Relaxed structures: R-3m Bi2Se3(0001) on P-3m1 HfSe2(0001)

3 cells of Bi2Se3(0001) on 4 of HfSe2(0001), with [1-100] along [11-20]; the film is strained by +4.5% and +4.5% in the plane and −5.0% along its normal. The learned potential PET-MAD placed the film on the substrate, for up to three pairs of terminations. DFT then relaxed up to 6 Å on each side of the interface, with the rest of the substrate held and the rest of the film rigid, and the same atoms of each slab alone.

The strained slab of R-3m Bi2Se3(0001) alone (18 Bi and 27 Se atoms), relaxed in r2SCAN+rVV10:
45
Lattice="7.5095 0 0 -3.7548 6.5034 0 0 0 38.4" pbc="T T F"
Se 5.639 2.158 6.646
Se 1.885 4.326 6.646
Se -1.87 6.494 6.646
Bi 0.633 2.159 8.093
Bi 4.388 4.327 8.093
Bi 0.634 6.495 8.093
Se 3.136 2.158 9.952
Se -0.619 4.326 9.952
Se 3.136 6.493 9.952
Bi 5.64 2.16 11.805
Bi 1.886 4.328 11.805
Bi -1.869 6.495 11.805
Se 0.632 2.159 13.266
Se 4.387 4.327 13.266
Se 0.632 6.495 13.266
Se 3.137 2.159 15.886
Se -0.617 4.327 15.886
Se 3.137 6.494 15.886
Bi 5.643 2.16 17.345
Bi 1.888 4.328 17.345
Bi -1.867 6.495 17.345
Se 0.633 2.159 19.199
Se 4.387 4.326 19.199
Se 0.633 6.494 19.199
Bi 3.137 2.16 21.054
Bi -0.618 4.328 21.054
Bi 3.137 6.495 21.054
Se 5.639 2.159 22.515
Se 1.884 4.327 22.515
Se -1.871 6.495 22.515
Se 0.634 2.159 25.135
Se 4.389 4.327 25.135
Se 0.634 6.494 25.135
Bi 3.14 2.16 26.594
Bi -0.615 4.328 26.594
Bi 3.14 6.495 26.594
Se 5.644 2.162 28.424
Se 1.889 4.33 28.424
Se -1.866 6.497 28.424
Bi 0.637 2.165 30.292
Bi 4.392 4.333 30.292
Bi 0.637 6.5 30.292
Se 3.141 2.165 31.724
Se -0.614 4.333 31.724
Se 3.141 6.501 31.724
